Relaxed structures: P-3m1 ZrS2(0001) on I41/amd TiO2(101)

5 cells of ZrS2(0001) on 3 of TiO2(101), with [11-20] along [010]; the film is strained by +2.9% and −3.5% in the plane and +0.6% along its normal. The learned potential PET-MAD placed the film on the substrate, for up to three pairs of terminations. DFT then relaxed up to 6 Å on each side of the interface, with the rest of the substrate held and the rest of the film rigid, and the same atoms of each slab alone.

The interface (72 O, 40 S, 36 Ti and 20 Zr atoms), relaxed in r2SCAN+rVV10:
168
Lattice="3.7853 0 0 -1.8927 15.3624 0 0 0 56" pbc="T T F"
O -0.004 0.949 6.593
O 1.888 6.07 6.593
O -0.004 11.191 6.593
O 1.89 3.062 7.226
O -0.002 8.183 7.226
O 1.89 13.304 7.226
Ti -0.004 2.561 7.448
Ti 1.889 7.681 7.448
Ti -0.004 12.802 7.448
O -0.003 4.516 7.997
Ti 1.884 4.893 8.015
O 1.89 9.636 7.997
Ti -0.009 10.013 8.015
O -0.003 14.757 7.997
Ti 1.884 15.134 8.015
O -0.002 1.625 8.957
O 1.891 6.746 8.957
O -0.002 11.867 8.957
O 1.891 4.502 10.054
O -0.001 9.622 10.054
O 1.891 14.743 10.054
Ti 0.004 1.137 10.851
Ti 1.897 6.258 10.851
Ti 0.004 11.379 10.851
O 1.893 1.54 10.977
O 0 6.661 10.977
O 1.893 11.782 10.977
O 0 3.019 11.533
O 1.893 8.139 11.533
O 0 13.26 11.533
Ti 1.893 3.386 11.679
Ti 0 8.506 11.679
Ti 1.893 13.627 11.679
O 0 0.108 12.412
O 1.893 5.229 12.412
O 0 10.35 12.412
O 1.893 3.053 13.584
O 0 8.174 13.584
O 1.893 13.295 13.584
Ti 1.893 4.897 14.317
Ti 0 10.018 14.317
Ti 1.893 15.138 14.317
O 1.893 0.143 14.463
O 0 5.264 14.463
O 1.893 10.384 14.463
O 0 1.62 15.05
O 1.893 6.74 15.05
O 0 11.861 15.05
Ti 1.893 1.986 15.196
Ti 0 7.107 15.196
Ti 1.893 12.228 15.196
O 1.893 3.83 15.929
O 0 8.951 15.929
O 1.893 14.072 15.929
O 1.893 1.654 17.101
O 0 6.775 17.101
O 1.893 11.896 17.101
Ti 1.893 3.498 17.834
Ti 0 8.618 17.834
Ti 1.893 13.739 17.834
O 0 3.865 17.98
O 1.893 8.985 17.98
O 0 14.106 17.98
O 0 0.221 18.567
O 1.893 5.341 18.567
O 0 10.462 18.567
Ti 1.893 0.588 18.713
Ti 0 5.708 18.713
Ti 1.893 10.829 18.713
O 1.893 2.431 19.447
O 0 7.552 19.447
O 1.893 12.673 19.447
O 1.893 0.255 20.618
O 0 5.376 20.618
O 1.893 10.496 20.618
Ti 1.893 2.099 21.351
Ti 0 7.219 21.351
Ti 1.893 12.34 21.351
O 0 2.451 21.472
O 1.893 7.578 21.477
O 0 12.698 21.48
O 1.893 3.937 22.049
O 0 9.056 22.071
O 1.893 14.18 22.064
Ti 0 4.335 22.17
Ti 1.892 9.463 22.196
Ti -0.001 14.587 22.184
O 1.893 0.987 22.978
O 0.001 6.104 22.966
O 1.893 11.225 22.977
O 0.001 3.856 24.053
O 1.894 8.982 24.099
O 0.001 14.108 24.083
Ti 1.893 0.617 25.007
O 0 0.992 25.044
Ti 0.001 5.764 24.971
O 1.894 6.133 25.012
Ti 1.895 10.856 24.998
O 0.002 11.232 25.038
Ti 0 2.958 25.581
Ti 1.895 8.073 25.645
Ti 0.001 13.187 25.604
O 1.893 2.449 25.788
O 0.002 7.565 25.808
O 1.894 12.681 25.787
O 0 4.582 26.392
O 1.896 9.701 26.447
O 0.001 14.802 26.439
S 1.919 7.281 28.881
S 0.025 10.464 28.897
S 1.92 13.527 29.016
S 1.921 1.215 29.119
S 0.029 4.164 29.165
Zr 1.919 9.43 30.291
Zr 0.027 6.334 30.399
Zr 0.027 12.489 30.433
Zr 0.028 0.193 30.528
Zr 1.921 3.262 30.637
S 0.026 8.459 31.763
S 1.919 11.443 31.836
S 1.92 5.447 31.909
S 0.028 14.514 31.946
S 0.029 2.233 32.053
S 1.921 1.309 34.889
S 0.028 4.381 34.889
S 1.921 7.454 34.889
S 0.028 10.526 34.889
S 1.921 13.599 34.889
Zr 0.03 0.317 36.336
Zr 1.922 3.389 36.336
Zr 0.029 6.462 36.336
Zr 1.922 9.534 36.336
Zr 0.029 12.607 36.336
S 0.027 2.394 37.784
S 1.92 5.467 37.784
S 0.027 8.54 37.784
S 1.92 11.612 37.784
S 0.027 14.684 37.784
S 1.921 1.309 40.778
S 0.028 4.381 40.778
S 1.921 7.454 40.778
S 0.028 10.526 40.778
S 1.921 13.599 40.778
Zr 0.03 0.317 42.226
Zr 1.922 3.389 42.226
Zr 0.029 6.462 42.226
Zr 1.922 9.534 42.226
Zr 0.029 12.607 42.226
S 0.027 2.394 43.673
S 1.92 5.467 43.673
S 0.027 8.54 43.673
S 1.92 11.612 43.673
S 0.027 14.684 43.673
S 1.918 1.427 46.595
S 0.025 4.499 46.595
S 1.918 7.572 46.595
S 0.025 10.644 46.595
S 1.918 13.717 46.595
Zr 0.024 0.428 48.035
Zr 1.917 3.501 48.035
Zr 0.024 6.574 48.035
Zr 1.917 9.646 48.035
Zr 0.024 12.719 48.035
S 0.023 2.514 49.48
S 1.915 5.586 49.48
S 0.023 8.659 49.48
S 1.915 11.731 49.48
S 0.023 14.804 49.48

The strained slab of P-3m1 ZrS2(0001) alone (40 S and 20 Zr atoms), relaxed in r2SCAN+rVV10:
60
Lattice="3.7853 0 0 -1.8927 15.3624 0 0 0 33.6" pbc="T T F"
S 1.927 1.185 6.598
S 0.034 4.258 6.598
S 1.927 7.33 6.598
S 0.034 10.402 6.598
S 1.927 13.475 6.598
Zr 0.034 0.192 8.044
Zr 1.927 3.264 8.044
Zr 0.034 6.337 8.044
Zr 1.927 9.409 8.044
Zr 0.034 12.482 8.044
S 0.034 2.275 9.486
S 1.926 5.348 9.486
S 0.034 8.42 9.486
S 1.926 11.493 9.486
S 0.034 14.565 9.486
S 1.93 1.317 12.411
S 0.037 4.389 12.411
S 1.93 7.462 12.411
S 0.037 10.534 12.411
S 1.93 13.606 12.411
Zr 0.039 0.324 13.859
Zr 1.931 3.397 13.859
Zr 0.039 6.469 13.859
Zr 1.932 9.542 13.859
Zr 0.039 12.614 13.859
S 0.036 2.402 15.306
S 1.929 5.475 15.306
S 0.036 8.547 15.306
S 1.929 11.62 15.306
S 0.036 14.692 15.306
S 1.93 1.317 18.3
S 0.037 4.389 18.3
S 1.93 7.462 18.3
S 0.037 10.534 18.3
S 1.93 13.606 18.3
Zr 0.039 0.324 19.748
Zr 1.931 3.397 19.748
Zr 0.039 6.469 19.748
Zr 1.932 9.542 19.748
Zr 0.039 12.614 19.748
S 0.036 2.402 21.196
S 1.929 5.475 21.196
S 0.036 8.547 21.196
S 1.929 11.62 21.196
S 0.036 14.692 21.196
S 1.927 1.434 24.118
S 0.035 4.507 24.118
S 1.927 7.579 24.118
S 0.035 10.652 24.118
S 1.927 13.724 24.118
Zr 0.034 0.436 25.558
Zr 1.926 3.509 25.558
Zr 0.034 6.581 25.558
Zr 1.926 9.654 25.558
Zr 0.034 12.726 25.558
S 0.032 2.521 27.002
S 1.925 5.594 27.002
S 0.032 8.666 27.002
S 1.925 11.739 27.002
S 0.032 14.811 27.002
